Relaxed structures from a DFT study of interstitial H in amorphous Ga2O3

They can include metastable forms and reference structures, such as a clean host or a free molecule. Learned potentials proposed many of the starting structures, and made any amorphous part.

A periodic cell (72 Ga, 1 H and 108 O atoms, charge -1), relaxed in r2SCAN:
181
Lattice="12.8654 0 0 0 12.8654 0 0 0 12.8654" pbc="T T T"
O 7.593 4.812 0.009
O 12.671 11.946 0.042
O 5.022 11.131 0.125
Ga 10.697 6.23 0.188
O 6.433 7.221 0.268
Ga 5.864 4.287 0.371
Ga 6.852 11.223 0.432
O 3.453 0.991 0.527
O 12.001 9.198 0.534
O 1.797 6.302 0.571
Ga 6.947 1.335 0.764
Ga 2.124 8.178 0.807
Ga 1.953 2.017 1.013
Ga 7.932 6.543 0.985
Ga 11.289 11.186 1.043
O 2.562 3.838 1.11
O 9.717 10.116 1.132
Ga 5.238 8.209 1.224
O 2.251 11.509 1.206
Ga 4.1 12.256 1.314
O 8.302 2.381 1.459
O 12.761 4.177 1.452
Ga 11.422 1.443 1.729
O 5.777 0.463 1.914
O 10.507 12.731 1.853
O 0.396 1.456 2.011
O 10.983 6.275 1.984
O 3.612 7.833 1.961
H 2.115 10.942 1.971
Ga 1.46 5.265 2.066
O 7.606 11.473 2.15
O 5.464 4.061 2.176
O 6.051 9.493 2.213
Ga 12.216 8.879 2.36
O 8.332 5.591 2.525
Ga 8.443 9.879 2.523
O 8.364 8.053 2.618
O 1.098 8.328 2.56
O 10.664 2.849 2.667
O 12.198 10.745 2.712
Ga 11.593 4.629 2.839
Ga 3.775 3.724 2.93
O 2.704 2.198 3.025
O 5.847 6.714 3.022
O 4.047 11.493 3.075
O 3.013 5.406 3.226
Ga 6.76 4.925 3.303
Ga 6.706 12.721 3.433
Ga 8.977 2.473 3.474
Ga 9.895 6.834 3.45
O 0.329 5.418 3.596
Ga 4.095 6.942 3.624
Ga 9.812 12.344 3.558
Ga 1.087 1.715 3.706
O 8.439 0.669 3.765
O 11.157 8.306 3.757
Ga 5.269 9.974 3.808
O 7.393 3.276 3.94
O 9.406 10.597 3.99
Ga 1.985 8.848 4.088
O 10.533 5.18 4.249
Ga 7.28 7.42 4.158
O 1.243 0.026 4.33
O 3.835 8.84 4.333
Ga 12.737 11.543 4.315
Ga 2.794 11.91 4.305
O 11.337 0.079 4.451
O 1.552 10.529 4.588
O 4.506 3.63 4.746
O 6.21 11.364 4.665
O 5.736 0.922 4.777
O 12.831 2.509 4.902
O 6.941 5.735 5.038
O 9.037 7.529 5.005
O 6.413 8.806 4.953
Ga 6.079 2.641 5.079
Ga 10.398 9.442 5.084
O 9.93 2.668 5.306
Ga 0.624 6.127 5.286
O 1.679 7.621 5.411
O 4.109 6.512 5.512
Ga 11.336 1.522 5.632
O 11.884 10.521 5.655
Ga 10.562 4.418 5.904
Ga 3.662 4.79 5.927
O 3.615 12.152 5.935
O 1.763 4.691 5.959
Ga 5.49 12.412 6.056
O 12.052 6.329 6.402
Ga 0.724 3.279 6.453
O 6.775 3.275 6.618
Ga 7.528 4.992 6.594
Ga 3.248 7.744 6.643
Ga 6.454 8.808 6.75
O 9.307 5.377 6.822
O 9.851 9.144 6.803
Ga 9.333 7.289 6.908
O 11.852 3.605 7.02
O 1.528 1.81 7.171
O 3.004 9.539 7.234
Ga 2.574 11.347 7.24
O 8.898 11.93 7.155
O 11.618 0.705 7.315
Ga 12.472 10.439 7.398
O 7.561 7.558 7.5
O 6.043 10.424 7.497
O 6.285 0.092 7.576
O 4.183 4.556 7.665
O 0.856 11.802 7.678
O 5.01 8.028 7.75
O 0.237 8.783 7.866
O 2.396 6.899 8.123
Ga 12.157 7.05 8.138
Ga 10.172 12.702 8.1
Ga 5.793 3.557 8.209
Ga 7.463 11.557 8.228
O 4.657 2.038 8.307
Ga 2.896 2.313 8.337
O 6.794 5.164 8.288
Ga 0.308 0.782 8.57
O 10.389 7.503 8.568
Ga 4.454 9.809 8.632
O 11.088 10.875 8.7
O 3.7 11.658 8.658
Ga 6.153 6.808 8.773
Ga 9.911 9.309 8.755
Ga 11.627 3.793 8.91
O 2.139 3.818 9.07
O 12.422 5.457 9.132
Ga 1.724 8.421 9.077
O 9.879 3.84 9.248
Ga 3.151 5.462 9.151
O 8.261 9.972 9.212
Ga 5.985 0.879 9.271
O 6.937 2.516 9.358
O 9.633 0.858 9.508
O 12.716 2.419 9.502
O 2.081 1.047 9.569
Ga 8.771 2.543 9.709
O 4.769 6.101 9.882
O 3.153 9.159 9.9
O 7.304 12.489 9.89
O 0.355 7.7 10.095
O 5.443 10.223 10.235
Ga 3.171 12.537 10.167
O 12.465 12.766 10.166
O 6.712 7.633 10.378
Ga 7.064 9.433 10.501
Ga 1.421 2.864 10.61
Ga 11.52 11.172 10.591
O 4.684 0.637 10.678
Ga 0.397 5.919 10.755
O 2.268 5.855 10.817
O 10.517 9.222 10.911
O 0.169 10.152 11.039
Ga 8.731 0.114 11.12
O 3.17 3.241 11.43
O 8.685 2.126 11.531
O 0.343 4.184 11.491
Ga 5.305 6.92 11.518
Ga 12.227 8.536 11.54
Ga 4.08 10.018 11.51
O 2.739 11.354 11.489
O 10.157 11.869 11.625
Ga 12.533 0.621 11.864
Ga 4.265 1.882 11.966
O 12.067 6.725 12.018
O 1.11 1.728 12.162
O 7.665 9.868 12.202
O 4.374 8.39 12.326
Ga 2.837 4.965 12.372
Ga 9.414 9.214 12.426
O 4.637 5.419 12.521
O 5.85 2.526 12.647
Ga 1.296 10.626 12.562
O 7.525 12.8 12.589
Ga 12.053 3.579 12.726
O 10.382 4.422 12.696
O 11.386 1.838 12.762
Ga 8.828 3.4 12.849
O 9.266 7.354 12.807

A periodic cell (72 Ga, 1 H and 108 O atoms, charge -1), relaxed in HSE06:
181
Lattice="12.8654 0 0 0 12.8654 0 0 0 12.8654" pbc="T T T"
O 7.582 4.816 0.043
O 5.026 11.141 0.111
O 12.673 11.966 0.059
Ga 10.669 6.228 0.19
O 6.412 7.217 0.274
Ga 5.858 4.284 0.387
Ga 6.851 11.222 0.425
O 3.448 0.992 0.527
O 1.785 6.297 0.568
O 12.035 9.207 0.573
Ga 6.944 1.329 0.756
Ga 2.111 8.174 0.816
Ga 1.948 2.023 0.998
Ga 7.914 6.572 1.005
O 2.548 3.838 1.109
O 9.747 10.132 1.122
Ga 11.333 11.177 1.082
Ga 5.212 8.221 1.203
O 2.258 11.505 1.193
Ga 4.102 12.254 1.305
O 12.746 4.178 1.437
O 8.294 2.376 1.452
Ga 11.431 1.45 1.718
O 5.788 0.445 1.906
O 3.605 7.801 1.941
H 2.139 10.926 1.946
O 10.548 12.728 1.881
O 0.4 1.476 2.009
O 10.961 6.264 1.985
Ga 1.458 5.253 2.056
O 7.601 11.446 2.143
O 5.458 4.064 2.19
O 6.004 9.5 2.192
Ga 12.231 8.869 2.389
O 8.316 5.627 2.546
Ga 8.492 9.89 2.515
O 8.347 8.079 2.612
O 1.106 8.327 2.592
O 10.661 2.838 2.668
Ga 11.59 4.629 2.827
O 12.211 10.731 2.751
Ga 3.772 3.725 2.947
O 2.702 2.21 3.028
O 5.841 6.707 3.027
O 4.034 11.5 3.067
O 3.008 5.401 3.224
Ga 6.755 4.931 3.312
Ga 6.715 12.707 3.422
Ga 8.975 2.463 3.461
Ga 9.88 6.811 3.451
O 0.332 5.406 3.581
Ga 4.09 6.94 3.613
Ga 9.836 12.352 3.573
O 8.448 0.659 3.749
Ga 1.093 1.711 3.701
O 11.136 8.3 3.753
Ga 5.263 9.97 3.795
O 7.406 3.284 3.938
O 9.431 10.606 3.987
Ga 7.267 7.424 4.145
Ga 1.988 8.852 4.117
O 10.537 5.161 4.244
O 1.248 0.018 4.306
O 3.832 8.83 4.299
Ga 12.753 11.532 4.347
Ga 2.798 11.912 4.304
O 11.345 0.048 4.498
O 1.569 10.533 4.621
O 6.188 11.367 4.654
O 5.762 0.93 4.764
O 4.506 3.628 4.755
O 12.843 2.487 4.915
O 6.406 8.807 4.949
O 6.918 5.735 5.043
O 9.013 7.494 4.987
Ga 6.087 2.648 5.07
Ga 10.421 9.452 5.076
O 9.942 2.648 5.307
Ga 0.642 6.114 5.265
O 1.672 7.62 5.43
O 4.083 6.514 5.507
Ga 11.349 1.512 5.64
O 11.916 10.48 5.68
Ga 10.551 4.397 5.894
Ga 3.664 4.792 5.931
O 3.615 12.17 5.93
O 1.765 4.68 5.954
Ga 5.486 12.432 6.035
O 12.059 6.33 6.359
Ga 0.724 3.273 6.457
O 6.772 3.28 6.61
Ga 7.519 4.996 6.589
Ga 3.245 7.734 6.664
Ga 6.447 8.796 6.742
O 9.301 5.367 6.806
O 9.804 9.143 6.759
Ga 9.309 7.28 6.881
O 11.861 3.633 7.023
O 1.526 1.811 7.181
O 3.041 9.541 7.205
Ga 2.589 11.337 7.231
O 8.906 11.924 7.185
O 11.623 0.709 7.326
Ga 12.502 10.413 7.426
O 7.556 7.553 7.494
O 6.06 10.402 7.508
O 6.273 0.077 7.567
O 4.186 4.561 7.665
O 0.871 11.778 7.676
O 5.015 8.016 7.751
O 0.236 8.747 7.931
O 2.406 6.894 8.147
Ga 12.139 7.042 8.071
Ga 10.173 12.721 8.11
Ga 5.79 3.559 8.196
Ga 7.455 11.554 8.231
O 4.656 2.042 8.297
Ga 2.894 2.291 8.348
O 6.788 5.165 8.279
O 10.389 7.528 8.518
Ga 0.305 0.791 8.582
Ga 4.47 9.811 8.62
Ga 9.893 9.327 8.686
O 11.096 10.854 8.69
O 3.707 11.653 8.65
Ga 6.149 6.804 8.776
Ga 11.646 3.832 8.915
O 2.16 3.801 9.076
O 12.434 5.516 9.129
Ga 1.74 8.386 9.13
Ga 3.158 5.447 9.161
O 8.268 9.971 9.219
Ga 5.988 0.89 9.254
O 6.942 2.525 9.338
O 9.905 3.857 9.276
O 9.61 0.886 9.491
O 12.727 2.441 9.484
O 2.075 1.029 9.567
Ga 8.773 2.571 9.707
O 4.77 6.098 9.888
O 3.172 9.173 9.88
O 7.296 12.503 9.878
O 0.449 7.737 10.242
O 5.457 10.214 10.23
Ga 3.179 12.531 10.156
O 12.435 12.777 10.159
O 6.711 7.626 10.377
Ga 7.072 9.421 10.501
Ga 1.411 2.882 10.614
Ga 11.496 11.163 10.589
O 4.677 0.655 10.66
O 2.264 5.81 10.821
Ga 0.393 5.944 10.781
O 10.539 9.234 10.947
Ga 8.717 0.131 11.104
O 0.153 10.189 11.068
O 3.155 3.229 11.449
O 8.667 2.144 11.523
O 0.292 4.188 11.458
Ga 5.308 6.915 11.519
Ga 4.088 10.017 11.493
O 2.749 11.348 11.474
Ga 12.241 8.556 11.589
O 10.14 11.896 11.587
Ga 12.518 0.62 11.858
Ga 4.262 1.878 11.966
O 12.029 6.73 12.024
O 1.09 1.736 12.155
O 7.67 9.867 12.201
O 4.376 8.391 12.306
Ga 2.845 4.961 12.38
Ga 9.416 9.223 12.428
O 4.641 5.407 12.515
Ga 1.302 10.643 12.554
O 7.523 12.8 12.583
O 5.838 2.525 12.661
Ga 12.032 3.587 12.716
O 10.361 4.422 12.706
O 11.382 1.842 12.76
Ga 8.809 3.406 12.849
O 9.251 7.367 12.827

A periodic cell (72 Ga, 1 H and 108 O atoms, charge -1), relaxed in r2SCAN:
181
Lattice="12.8654 0 0 0 12.8654 0 0 0 12.8654" pbc="T T T"
O 2.756 10.756 0.032
Ga 10.786 6.251 0.159
O 6.457 7.103 0.272
Ga 5.872 4.219 0.379
Ga 6.98 11.242 0.39
O 3.267 0.78 0.473
O 12.15 9.281 0.57
O 1.817 5.958 0.743
Ga 6.964 1.319 0.765
Ga 1.789 1.907 0.765
Ga 7.995 6.44 0.901
Ga 11.527 11.154 1.022
Ga 2.139 7.742 1.058
O 9.847 10.139 1.085
Ga 3.939 11.959 1.069
O 2.578 3.544 1.317
Ga 5.294 8.053 1.302
O 8.318 2.395 1.43
O 12.755 4.035 1.506
Ga 11.482 1.434 1.751
O 10.627 12.682 1.793
O 5.812 0.452 1.883
O 0.472 1.393 2.016
O 11.026 6.237 1.968
O 3.654 7.666 2.043
O 7.648 11.405 2.128
O 5.493 4.045 2.192
Ga 1.503 4.939 2.239
O 5.971 9.476 2.162
Ga 12.278 8.896 2.373
O 8.353 5.583 2.497
Ga 8.576 9.863 2.454
O 8.387 8.06 2.588
O 1.156 8.313 2.564
O 10.675 2.804 2.699
O 12.305 10.743 2.731
O 3.783 11.41 2.828
Ga 11.59 4.587 2.857
Ga 3.853 3.565 3.029
O 5.861 6.735 3.029
Ga 6.782 4.924 3.308
O 3.065 5.265 3.347
Ga 8.956 2.435 3.396
Ga 9.908 6.813 3.4
Ga 6.704 12.716 3.375
O 2.885 2.102 3.542
Ga 9.838 12.323 3.454
O 8.456 0.63 3.676
Ga 1.162 1.712 3.722
O 0.322 5.353 3.661
Ga 4.117 6.847 3.72
O 11.193 8.293 3.719
Ga 5.281 9.908 3.781
O 9.461 10.589 3.938
O 7.444 3.293 3.953
Ga 2.034 8.89 4.108
O 10.526 5.173 4.244
Ga 7.317 7.451 4.15
Ga 2.76 11.925 4.211
O 1.2 0.013 4.345
Ga 12.74 11.543 4.343
O 11.323 0.062 4.399
O 3.868 8.823 4.358
O 6.063 11.387 4.563
O 1.563 10.526 4.679
O 5.835 0.941 4.778
O 12.784 2.52 4.817
O 4.678 3.716 4.811
O 6.968 5.765 5.019
O 9.081 7.513 4.957
O 6.457 8.834 4.967
Ga 10.411 9.424 5.04
Ga 6.176 2.645 5.135
O 9.86 2.605 5.286
Ga 0.59 6.189 5.33
O 1.742 7.62 5.391
Ga 11.317 1.511 5.537
O 4.153 6.512 5.59
O 11.848 10.527 5.645
Ga 10.408 4.333 5.849
O 3.615 12.135 5.844
Ga 3.636 4.781 5.917
O 1.736 4.758 5.995
Ga 5.464 12.449 6.018
Ga 0.643 3.347 6.342
O 12.064 6.547 6.44
Ga 7.482 5.057 6.616
O 6.844 3.292 6.676
Ga 3.271 7.774 6.682
O 9.665 9.205 6.687
O 9.275 5.395 6.805
Ga 6.445 8.847 6.774
O 11.797 3.722 6.944
Ga 9.339 7.295 6.868
O 1.479 1.948 7.127
O 11.586 0.755 7.236
Ga 2.583 11.404 7.196
O 8.845 11.942 7.157
O 2.963 9.567 7.338
Ga 12.49 10.553 7.364
O 7.549 7.561 7.481
O 6.012 10.462 7.523
O 6.232 0.128 7.56
O 0.865 11.912 7.59
O 4.084 4.522 7.683
O 4.997 8.085 7.791
O 0.252 8.923 7.834
Ga 10.13 12.79 8.026
Ga 5.737 3.571 8.195
O 2.406 6.992 8.176
Ga 12.168 7.184 8.204
Ga 7.411 11.621 8.244
O 4.592 2.056 8.257
Ga 2.853 2.485 8.285
O 6.707 5.2 8.282
Ga 0.271 0.888 8.497
O 10.366 7.644 8.51
Ga 9.815 9.428 8.544
O 11.031 10.925 8.599
Ga 4.421 9.926 8.72
O 3.658 11.762 8.655
Ga 11.52 3.887 8.83
Ga 6.129 6.855 8.788
Ga 1.715 8.588 9.024
O 9.764 3.923 9.148
O 12.332 5.515 9.137
O 2.117 3.918 9.185
Ga 3.104 5.545 9.201
O 8.233 10.029 9.23
Ga 5.85 0.892 9.262
O 9.536 0.963 9.389
O 6.816 2.546 9.394
O 12.581 2.507 9.437
O 2.001 1.23 9.485
Ga 8.659 2.634 9.625
O 4.741 6.132 9.897
O 7.236 12.548 9.9
O 0.335 7.733 9.975
O 3.047 9.368 10.023
O 12.399 12.805 10.011
Ga 2.907 12.581 10.173
O 5.402 10.153 10.325
O 6.728 7.612 10.402
Ga 7.063 9.42 10.527
Ga 11.482 11.129 10.469
O 4.54 0.623 10.645
Ga 1.284 2.839 10.56
Ga 0.362 5.953 10.724
O 2.256 5.95 10.92
O 0.253 10.284 10.852
Ga 8.71 0.244 11.048
O 10.685 9.386 11.009
O 8.663 2.191 11.45
O 0.353 4.242 11.509
Ga 5.319 6.855 11.547
O 10.356 12.245 11.523
O 2.992 3.106 11.61
Ga 12.021 0.624 11.716
H 2.061 7.766 11.674
Ga 12.568 8.65 11.65
Ga 4.058 9.932 11.704
Ga 1.424 11.45 11.759
Ga 4.21 1.776 12.014
O 12.141 6.815 12.021
O 0.75 1.759 12.078
O 7.775 9.862 12.182
O 1.603 8.367 12.294
Ga 2.8 4.846 12.392
O 4.389 8.261 12.409
Ga 9.518 9.185 12.417
O 4.612 5.305 12.503
O 7.662 12.829 12.594
O 5.784 2.454 12.668
Ga 12.077 3.552 12.716
O 10.424 4.462 12.657
O 11.18 1.914 12.827
Ga 8.91 3.377 12.821
O 7.605 4.739 12.836
O 9.319 7.336 12.784
O 12.762 12.104 12.812
O 5.206 11.163 12.852

A periodic cell (72 Ga, 1 H and 108 O atoms, charge -1), relaxed in HSE06:
181
Lattice="12.8654 0 0 0 12.8654 0 0 0 12.8654" pbc="T T T"
O 2.75 10.751 0.005
Ga 10.774 6.254 0.162
O 6.44 7.095 0.282
Ga 5.867 4.22 0.394
Ga 6.967 11.246 0.387
O 3.265 0.776 0.47
O 12.166 9.279 0.594
Ga 1.791 1.916 0.74
O 1.826 5.93 0.75
Ga 6.974 1.321 0.762
Ga 7.983 6.456 0.913
Ga 11.55 11.146 1.036
Ga 2.119 7.718 1.075
O 9.862 10.152 1.083
Ga 3.907 11.94 1.05
Ga 5.274 8.057 1.294
O 8.325 2.399 1.419
O 2.575 3.516 1.38
O 12.746 4.037 1.496
Ga 11.499 1.445 1.74
O 10.668 12.684 1.808
O 5.841 0.461 1.887
O 0.486 1.41 2.009
O 11.013 6.229 1.969
O 3.646 7.64 2.031
O 7.636 11.384 2.121
O 5.487 4.052 2.202
Ga 1.509 4.916 2.247
O 5.936 9.479 2.152
Ga 12.283 8.891 2.389
O 8.339 5.61 2.51
Ga 8.602 9.872 2.451
O 8.378 8.08 2.591
O 1.154 8.3 2.582
O 10.681 2.798 2.699
O 12.31 10.732 2.747
O 3.761 11.43 2.809
Ga 11.592 4.589 2.852
Ga 3.848 3.562 3.047
O 5.858 6.738 3.035
Ga 6.775 4.929 3.316
Ga 8.96 2.43 3.383
O 3.065 5.266 3.361
Ga 9.897 6.798 3.401
Ga 6.717 12.709 3.369
Ga 9.864 12.333 3.455
O 2.888 2.125 3.633
O 8.472 0.625 3.655
Ga 1.172 1.704 3.716
O 0.327 5.34 3.659
Ga 4.118 6.845 3.719
O 11.174 8.293 3.714
Ga 5.292 9.895 3.783
O 7.46 3.301 3.945
O 9.48 10.603 3.928
Ga 7.312 7.451 4.145
Ga 2.04 8.888 4.118
O 10.534 5.164 4.241
Ga 2.762 11.926 4.207
O 1.199 0.001 4.318
O 3.87 8.815 4.331
O 11.329 0.04 4.432
Ga 12.75 11.534 4.355
O 6.042 11.394 4.553
O 1.575 10.524 4.679
O 5.87 0.949 4.777
O 12.793 2.497 4.824
O 4.697 3.731 4.814
O 9.066 7.478 4.947
O 6.953 5.765 5.023
O 6.458 8.833 4.971
Ga 10.428 9.44 5.025
Ga 6.19 2.657 5.124
O 9.87 2.595 5.282
Ga 0.604 6.183 5.328
O 1.746 7.62 5.396
Ga 11.324 1.505 5.54
O 4.139 6.518 5.592
O 11.87 10.505 5.657
Ga 10.402 4.322 5.84
O 3.613 12.148 5.837
Ga 3.639 4.785 5.913
O 1.738 4.752 5.993
Ga 5.456 12.472 6
Ga 0.643 3.343 6.331
O 12.087 6.556 6.435
Ga 7.479 5.061 6.613
O 9.614 9.211 6.631
O 6.848 3.297 6.67
Ga 3.266 7.773 6.694
O 9.272 5.388 6.794
Ga 9.328 7.291 6.849
Ga 6.442 8.836 6.777
O 11.8 3.733 6.933
O 1.478 1.964 7.141
O 11.585 0.761 7.244
Ga 2.598 11.401 7.192
O 8.858 11.92 7.204
O 2.999 9.573 7.32
Ga 12.514 10.548 7.377
O 7.551 7.558 7.483
O 6.026 10.438 7.548
O 6.217 0.108 7.557
O 0.879 11.909 7.579
O 4.075 4.516 7.679
O 5.003 8.073 7.795
O 0.277 8.921 7.849
Ga 10.136 12.803 8.041
O 4.594 2.059 8.245
Ga 5.734 3.572 8.179
O 2.413 6.996 8.192
Ga 12.166 7.195 8.191
Ga 2.856 2.486 8.291
O 6.692 5.203 8.269
Ga 7.398 11.618 8.255
Ga 0.273 0.897 8.499
O 10.372 7.692 8.456
Ga 9.784 9.469 8.46
O 11.043 10.91 8.595
Ga 4.426 9.924 8.716
O 3.658 11.757 8.657
Ga 11.524 3.898 8.818
Ga 6.127 6.852 8.792
O 12.325 5.53 9.131
Ga 1.712 8.573 9.055
O 2.154 3.908 9.224
O 9.775 3.923 9.155
Ga 3.109 5.547 9.204
O 8.239 10.031 9.243
Ga 5.851 0.904 9.251
O 9.518 0.977 9.384
O 12.588 2.52 9.42
O 6.817 2.554 9.378
O 2 1.235 9.485
Ga 8.655 2.647 9.623
O 4.739 6.131 9.902
O 7.23 12.563 9.894
O 0.325 7.735 9.99
O 3.047 9.377 10.015
O 12.393 12.804 10.001
Ga 2.913 12.592 10.164
O 5.404 10.134 10.325
O 6.729 7.605 10.405
Ga 7.067 9.41 10.528
Ga 11.478 11.117 10.47
O 4.533 0.654 10.632
Ga 1.273 2.839 10.563
Ga 0.344 5.956 10.725
O 2.24 5.951 10.919
O 0.253 10.281 10.853
Ga 8.703 0.255 11.042
O 10.709 9.392 11.06
O 8.653 2.203 11.447
O 0.325 4.238 11.492
Ga 5.324 6.853 11.548
O 10.352 12.259 11.493
Ga 12.014 0.616 11.708
O 2.961 3.098 11.677
H 2.038 7.734 11.694
Ga 12.557 8.654 11.666
Ga 4.058 9.925 11.694
Ga 1.418 11.449 11.744
Ga 4.213 1.776 12.025
O 12.13 6.814 12.029
O 0.743 1.749 12.066
O 7.774 9.864 12.182
O 1.596 8.343 12.313
Ga 2.806 4.863 12.378
O 4.394 8.26 12.398
Ga 9.512 9.192 12.428
O 4.616 5.294 12.49
O 7.661 12.829 12.589
O 5.782 2.458 12.679
Ga 12.061 3.561 12.711
O 10.411 4.466 12.658
O 11.19 1.915 12.82
Ga 8.896 3.39 12.815
O 9.312 7.343 12.801
O 5.196 11.169 12.845
O 12.754 12.094 12.798
O 7.596 4.747 12.859

A periodic cell (72 Ga and 108 O atoms), relaxed in r2SCAN:
180
Lattice="12.8654 0 0 0 12.8654 0 0 0 12.8654" pbc="T T T"
O 7.596 4.801 0.009
O 5.056 11.214 0.145
O 12.769 12.023 0.146
Ga 10.758 6.293 0.188
O 6.448 7.187 0.257
Ga 5.875 4.27 0.398
Ga 6.9 11.239 0.397
O 3.365 0.893 0.52
O 1.808 6.181 0.646
O 11.87 9.18 0.578
Ga 7.025 1.377 0.787
Ga 1.853 1.966 0.912
Ga 7.964 6.518 0.955
Ga 2.184 7.925 1.05
O 2.54 3.732 1.129
O 9.663 10.228 1.056
Ga 11.327 11.178 1.088
Ga 5.294 8.176 1.239
Ga 4.359 12.427 1.373
O 8.353 2.426 1.473
O 12.749 4.136 1.467
Ga 11.438 1.466 1.769
O 10.557 12.731 1.881
O 5.833 0.59 2
O 0.418 1.449 2.037
O 11.016 6.295 1.99
O 3.695 7.77 2.031
Ga 1.476 5.098 2.119
O 5.486 4.05 2.207
O 6.046 9.489 2.21
O 7.566 11.493 2.159
Ga 12.224 8.877 2.392
O 8.348 5.607 2.523
Ga 8.451 9.905 2.493
O 8.384 8.077 2.601
O 1.117 8.321 2.603
O 10.687 2.852 2.727
O 12.225 10.733 2.741
Ga 11.584 4.631 2.848
O 3.759 11.473 2.818
Ga 3.831 3.645 3.009
O 5.871 6.708 3.04
O 2.778 2.141 3.129
Ga 6.797 4.909 3.322
O 3.045 5.332 3.255
Ga 9.909 6.847 3.442
Ga 6.755 12.735 3.496
Ga 9.025 2.498 3.573
O 0.34 5.358 3.621
Ga 9.84 12.348 3.577
Ga 1.129 1.714 3.73
Ga 4.128 6.87 3.681
O 8.475 0.678 3.785
O 11.169 8.305 3.776
Ga 5.279 9.876 3.816
O 7.407 3.258 3.97
O 9.402 10.6 3.972
O 10.511 5.194 4.242
Ga 7.312 7.418 4.155
Ga 1.974 8.862 4.16
Ga 2.749 11.894 4.24
O 1.208 0.009 4.327
O 3.825 8.824 4.366
Ga 12.716 11.535 4.367
O 11.336 0.082 4.49
O 6.048 11.359 4.585
O 1.536 10.52 4.704
O 4.563 3.611 4.811
O 5.81 0.884 4.871
O 12.857 2.512 4.915
O 6.982 5.734 5.044
O 9.053 7.569 5.002
O 6.433 8.797 4.958
Ga 6.128 2.61 5.148
Ga 10.345 9.419 5.095
O 9.953 2.719 5.348
Ga 0.641 6.084 5.299
O 1.681 7.584 5.435
Ga 11.35 1.556 5.637
O 4.129 6.487 5.551
O 11.843 10.484 5.662
Ga 10.626 4.514 5.935
O 3.584 12.092 5.879
O 1.782 4.673 5.989
Ga 3.676 4.76 5.965
Ga 5.451 12.328 6.113
O 12.02 6.279 6.37
Ga 0.742 3.254 6.478
Ga 7.546 4.996 6.614
O 6.809 3.279 6.674
Ga 3.253 7.717 6.675
O 9.314 5.418 6.836
Ga 6.426 8.85 6.758
O 9.796 9.168 6.826
Ga 9.281 7.324 6.926
O 11.88 3.625 7.042
O 8.827 12.018 7.106
O 1.543 1.783 7.19
Ga 2.499 11.315 7.169
O 11.614 0.726 7.302
O 2.893 9.493 7.294
Ga 12.399 10.41 7.412
O 5.943 10.504 7.391
O 7.511 7.581 7.493
O 6.227 0.107 7.627
O 4.181 4.558 7.706
O 0.8 11.765 7.66
O 4.985 8.08 7.775
O 0.149 8.74 7.925
Ga 10.13 12.758 8.041
Ga 12.073 7.047 8.094
Ga 5.798 3.588 8.247
O 2.407 6.881 8.151
Ga 7.44 11.605 8.226
O 6.794 5.197 8.299
O 4.661 2.074 8.387
Ga 2.895 2.315 8.365
Ga 0.283 0.754 8.569
O 10.331 7.512 8.58
Ga 4.409 9.855 8.634
O 10.983 10.926 8.627
O 3.626 11.667 8.606
Ga 6.139 6.836 8.785
Ga 9.821 9.32 8.811
Ga 11.65 3.83 8.925
Ga 1.736 8.428 9.044
O 2.116 3.805 9.101
O 12.43 5.527 9.138
O 8.103 9.971 9.094
Ga 3.145 5.441 9.185
Ga 6.018 0.921 9.31
O 9.906 3.924 9.28
O 6.952 2.562 9.394
O 9.644 0.93 9.468
O 12.677 2.401 9.495
O 2.075 1.052 9.592
Ga 8.79 2.619 9.687
O 4.767 6.106 9.898
O 3.119 9.229 9.926
O 7.356 12.532 9.919
Ga 3.206 12.565 10.126
O 12.48 12.708 10.132
O 5.391 10.282 10.247
O 0.546 7.74 10.251
O 6.67 7.677 10.388
Ga 7.016 9.479 10.497
Ga 11.351 11.143 10.504
Ga 1.361 2.8 10.616
O 4.715 0.612 10.701
Ga 0.434 5.932 10.758
O 10.283 9.487 10.785
O 2.302 5.794 10.872
O 0.005 10.197 10.945
Ga 8.767 0.247 11.132
O 8.698 2.188 11.519
O 3.112 3.142 11.481
O 0.313 4.18 11.459
Ga 5.292 6.906 11.534
Ga 4.022 9.979 11.516
O 2.777 11.458 11.556
O 10.39 12.246 11.685
Ga 12.215 0.598 11.807
Ga 12.761 8.537 11.837
Ga 4.261 1.832 11.996
O 0.93 1.676 12.138
O 12.192 6.759 12.101
O 7.651 9.878 12.188
Ga 1.147 10.926 12.184
Ga 2.848 4.865 12.392
O 4.373 8.389 12.38
Ga 9.43 9.206 12.401
O 4.632 5.38 12.54
O 7.583 12.838 12.614
O 5.824 2.496 12.696
Ga 12.046 3.596 12.72
O 10.402 4.492 12.692
O 1.611 9.17 12.714
O 11.284 1.9 12.823
O 9.29 7.364 12.782
Ga 8.882 3.434 12.863
